Relaxed structures from a DFT study of an interstitial O2 molecule in amorphous In-Ga oxide (In:Ga = 2:1)

They can include metastable forms and reference structures, such as a clean host or a free molecule. Learned potentials proposed many of the starting structures, and made any amorphous part.

A periodic cell (Ga24In48O110, charge -2), relaxed in HSE06:
182
Lattice="13.2524 0 0 0 13.2524 0 0 0 13.2524" pbc="T T T"
O 0.144 0.712 0.028
O 9.729 6.65 0
Ga 4.205 6.935 0.116
Ga 1.564 5.783 0.305
O 6.37 11.048 0.302
In 2.956 9.698 0.414
O 4.853 8.745 0.536
O 10.904 1.876 0.632
O 11.646 4.794 0.596
Ga 12.447 3.129 0.696
Ga 9.832 4.887 0.73
O 11.546 11.861 0.72
In 4.064 0.144 0.778
O 1.183 3.905 0.926
O 9.479 9.609 0.881
O 7.341 6.911 1.148
O 2.97 11.678 1.126
O 2.759 1.694 1.279
O 0.774 10.091 1.311
O 8.357 12.82 1.276
Ga 12.165 0.289 1.357
In 3.949 3.941 1.44
O 4.636 5.997 1.65
In 9.2 7.763 1.782
In 9.877 11.411 1.903
O 7.574 2.527 1.974
O 0.943 6.345 1.987
In 9.304 1.31 2.15
O 1.894 3.892 2.18
Ga 1.464 11.578 2.198
In 6.607 11.601 2.318
O 5.342 0.031 2.394
O 12.812 2.337 2.367
O 9.456 5.312 2.445
O 2.968 8.768 2.393
Ga 6.098 6.638 2.48
O 11.337 7.774 2.569
In 0.983 8.271 2.555
O 10.89 0.049 2.746
O 0.335 12.972 2.66
In 1.534 1.774 3.076
O 4.712 3.132 3.181
O 8.225 10.777 3.248
In 6.214 1.665 3.484
O 5.868 8.119 3.516
Ga 4.332 9.166 3.498
O 5.137 10.798 3.589
In 8.197 4.311 3.724
O 10.937 10.786 3.724
O 2.348 11.243 3.727
O 9.999 2.724 3.762
In 1.146 5.09 3.847
O 6.374 5.318 3.76
O 8.886 7.631 3.799
Ga 11.592 9.096 3.841
Ga 11.85 2.908 3.889
O 12.262 4.694 4.024
In 10.769 6.19 3.962
O 8.544 0.411 4.117
O 0.144 9.402 4.066
In 3.988 12.46 4.234
O 2.783 0.877 4.437
Ga 4.805 4.502 4.443
O 3.304 5.572 4.364
In 12.129 12.607 4.363
O 1.438 3.191 4.777
O 5.689 0.214 4.881
O 12.379 1.438 4.892
O 7.423 2.795 4.873
O 0.875 6.898 4.883
In 7.412 8.349 4.946
In 9.044 11.701 4.89
Ga 8.986 1.861 5.157
O 9.477 5.137 5.244
O 3.562 8.877 5.195
O 11.233 7.894 5.285
In 1.552 10.387 5.385
In 2.774 7.005 5.791
O 0.199 11.922 5.85
In 2.947 2.325 5.985
O 4.69 3.496 5.956
O 10.692 12.327 6.003
O 8.924 9.84 6.097
O 3.22 11.56 6.22
O 7.153 6.618 6.269
O 6.411 9.511 6.253
In 13.023 7.707 6.521
Ga 8.809 5.917 6.715
Ga 10.313 8.845 6.695
In 4.506 9.981 6.735
O 8.103 12.351 6.693
In 6.16 0.176 6.805
In 12.851 1.578 6.844
O 9.791 1.811 6.797
O 1.506 8.83 6.859
O 11.945 9.441 7.245
O 4.187 1.044 7.306
O 4.139 6.481 7.279
Ga 7.498 10.657 7.279
Ga 9.926 0.031 7.432
O 12.253 3.478 7.403
O 1.581 5.758 7.371
O 1.531 1.373 7.539
O 9.429 7.479 7.548
Ga 5.937 6.396 7.626
O 5.717 11.588 7.631
In 12.491 11.56 7.656
O 6.939 1.726 7.811
In 2.741 12.818 7.809
Ga 0.038 4.916 7.947
O 12.165 6.355 7.868
O 11.788 0.313 8.043
In 5.251 2.959 7.968
O 3.165 3.531 8.184
O 6.391 4.718 8.221
O 9.383 4.924 8.2
In 10.395 3.071 8.444
Ga 3.062 5.387 8.431
O 1.24 11.462 8.631
O 3.942 9.67 8.675
In 1.823 9.416 8.852
O 6.201 7.607 8.968
O 7.573 10.246 9.049
O 9.126 0.03 9.085
O 11.114 11.072 9.106
In 10.499 6.478 9.231
In 1.809 2.485 9.424
O 0.689 4.257 9.565
In 5.452 11.118 9.643
In 8.024 8.37 9.673
O 3.634 12.54 9.707
In 7.496 1.2 9.755
O 8.809 2.84 9.848
In 7.705 4.569 9.78
O 4.061 5.593 9.927
O 2.449 7.711 9.877
O 10.151 8.397 9.908
O -0.001 8.904 9.889
Ga 11.566 9.532 9.992
O 5.609 2.484 10.101
In 4.501 7.805 10.165
O 11.376 3.125 10.295
O 8.443 6.415 10.406
O 0.972 0.924 10.539
In 10.094 12.146 10.504
O 6.29 12.849 10.501
O 11.5 5.754 10.85
In 1.975 11.982 10.935
In 4.571 0.883 10.983
Ga 12.706 4.329 10.964
O 3.07 2.673 11.119
O 5.207 9.676 11.067
O 11.023 0.485 11.355
In 4.575 4.254 11.405
Ga 12.792 0.343 11.548
In 1.152 7.986 11.47
O 13.229 11.797 11.454
In 10.06 2.302 11.747
O 6.767 4.565 11.654
O 10.92 10.193 11.653
O 8.621 11.429 11.724
O 2.129 10.036 11.752
O 8.152 1.318 11.928
O 5.386 6.935 11.936
O 7.751 8.715 11.957
O 0.475 5.932 12.082
O 3.007 0.12 12.189
O 13.214 3.085 12.242
In 7.467 6.483 12.327
Ga 9.235 9.824 12.349
In 1.788 1.923 12.636
Ga 6.087 9.464 12.649
In 7.292 12.726 12.6
In 11.777 6.652 12.713
O 12.781 8.405 12.781
O 5.671 0.753 12.863
O 8.983 3.728 12.932
In 12.645 10.465 12.949
O 3.234 5.145 12.992
In 7.058 2.752 13.088
O 5.107 3.268 13.196
O 2.438 7.598 13.151

A periodic cell (Ga24In48O108), relaxed in r2SCAN:
180
Lattice="13.2524 0 0 0 13.2524 0 0 0 13.2524" pbc="T T T"
Ga 4.407 7.038 0.068
O 13.048 1.019 0.182
O 6.387 11.041 0.23
O 11.726 4.841 0.345
Ga 1.482 5.819 0.339
O 2.221 4.168 0.405
In 2.83 9.574 0.454
O 10.475 2.51 0.61
Ga 12.31 2.993 0.557
O 4.841 8.793 0.554
Ga 9.94 4.748 0.703
O 11.497 11.531 0.68
In 3.959 0.139 0.815
O 9.303 9.533 0.934
O 7.208 6.809 1.081
O 2.953 11.602 1.119
O 8.31 12.818 1.275
Ga 12.274 13.063 1.295
O 2.659 1.74 1.429
O 0.721 10.026 1.416
In 3.895 3.776 1.491
O 4.506 5.882 1.475
In 9.054 7.638 1.739
O 7.537 2.571 1.928
In 9.754 11.333 1.885
O 0.928 6.195 2.039
In 9.296 1.318 2.08
O 12.956 2.769 2.299
Ga 1.511 11.441 2.265
In 6.522 11.533 2.279
O 5.281 0.002 2.391
O 9.531 5.364 2.377
Ga 5.95 6.547 2.409
O 2.814 8.619 2.384
O 10.948 0.08 2.551
O 0.352 12.861 2.647
O 11.599 7.833 2.708
In 0.71 8.186 2.697
In 1.349 1.615 3.149
O 4.667 3.041 3.204
O 8.119 10.729 3.292
O 5.788 8.05 3.431
Ga 4.222 9.104 3.447
In 6.233 1.605 3.47
In 8.184 4.272 3.543
O 5.066 10.727 3.538
O 6.317 5.229 3.631
O 10.015 2.722 3.68
O 10.828 10.867 3.73
Ga 11.844 3.023 3.807
O 8.959 7.726 3.772
O 2.378 11.156 3.788
In 1.109 5.105 3.85
In 10.761 6.275 4.022
Ga 11.484 9.181 3.99
O 8.586 0.415 4.055
O 12.245 4.77 4.196
O 0.036 9.551 4.229
O 3.299 5.574 4.288
In 3.983 12.423 4.264
Ga 4.781 4.471 4.42
In 12.041 12.618 4.356
O 2.67 0.771 4.506
O 1.556 3.221 4.556
O 12.514 1.482 4.7
O 7.411 2.8 4.805
O 0.852 7.005 4.76
O 5.709 0.148 4.87
In 7.365 8.358 4.86
In 8.984 11.684 4.908
Ga 8.985 1.894 5.096
O 9.404 5.084 5.108
O 3.578 8.849 5.184
O 11.13 7.981 5.408
In 1.459 10.503 5.48
In 2.747 7.019 5.739
O 4.665 3.455 5.91
O 0.161 12.139 5.933
In 2.917 2.296 5.954
O 10.659 12.393 5.993
O 7.013 6.546 6.081
O 6.422 9.524 6.218
O 8.949 9.91 6.244
O 3.185 11.559 6.275
In 12.986 7.807 6.462
Ga 8.676 5.822 6.561
In 12.813 1.469 6.741
O 9.79 1.841 6.726
In 4.496 9.959 6.717
O 8.08 12.4 6.705
In 6.139 0.18 6.813
O 1.492 8.864 6.859
Ga 10.238 8.86 7.009
O 1.536 5.748 7.235
O 4.171 1.031 7.313
O 4.073 6.507 7.274
O 11.94 9.562 7.317
Ga 7.479 10.668 7.306
Ga 9.806 0.076 7.394
O 12.29 3.407 7.354
O 9.242 7.345 7.396
O 1.498 1.384 7.487
Ga 5.883 6.414 7.517
O 5.69 11.589 7.632
O 12.112 6.356 7.711
In 12.424 11.635 7.736
O 6.952 1.762 7.77
Ga 13.242 4.925 7.848
In 5.216 2.947 7.9
In 2.715 12.835 7.857
O 11.668 0.401 8.082
O 3.128 3.547 8.141
O 6.313 4.731 8.14
O 9.352 4.845 8.054
In 10.459 3.048 8.406
Ga 2.972 5.405 8.389
O 3.931 9.673 8.675
O 1.198 11.507 8.713
In 1.795 9.452 8.849
O 6.193 7.572 8.902
O 9.042 0.019 9.072
In 10.447 6.484 9.067
O 7.481 10.274 9.096
O 10.112 8.632 9.215
In 1.716 2.518 9.372
O 0.665 4.34 9.496
O 11.338 11.206 9.455
In 7.776 4.606 9.565
In 7.426 1.212 9.744
In 7.976 8.376 9.654
In 5.412 11.092 9.655
O 8.815 2.808 9.771
O 2.438 7.709 9.786
O 3.578 12.51 9.801
O 3.908 5.614 9.944
O 0.004 8.902 9.94
O 5.535 2.372 10.024
Ga 11.544 9.47 9.97
In 4.497 7.779 10.108
O 11.275 3.487 10.335
O 8.57 6.438 10.326
O 0.887 0.917 10.456
In 10.124 12.383 10.544
O 6.284 12.813 10.571
O 11.67 6.13 10.67
In 4.482 0.834 11.015
O 3.05 2.679 11.023
Ga 12.747 4.531 10.972
In 1.825 12.042 10.977
In 4.668 4.12 11.094
O 5.099 9.645 11.093
O 6.713 4.515 11.334
O 10.97 0.767 11.415
In 1.155 7.818 11.381
Ga 12.751 0.583 11.598
In 9.892 2.58 11.681
O 13.144 11.996 11.735
O 10.986 9.398 11.777
O 8.094 1.392 11.941
O 5.498 6.924 11.873
O 7.758 8.714 11.885
O 1.855 10.013 11.882
O 8.884 11.47 11.876
O 0.52 5.848 12.017
O 13.244 3.105 12.172
O 2.832 0.249 12.278
In 7.599 6.253 12.284
Ga 9.267 9.74 12.377
In 11.673 6.822 12.625
Ga 6.105 9.438 12.601
In 7.291 12.736 12.579
In 1.849 2.211 12.709
O 8.677 4.152 12.792
O 5.596 0.817 12.899
In 12.779 10.249 12.869
O 2.599 7.269 12.984
In 6.945 2.796 13.069
O 5.018 3.496 13.075
O 13.107 8.192 13.05
O 9.693 6.661 13.226
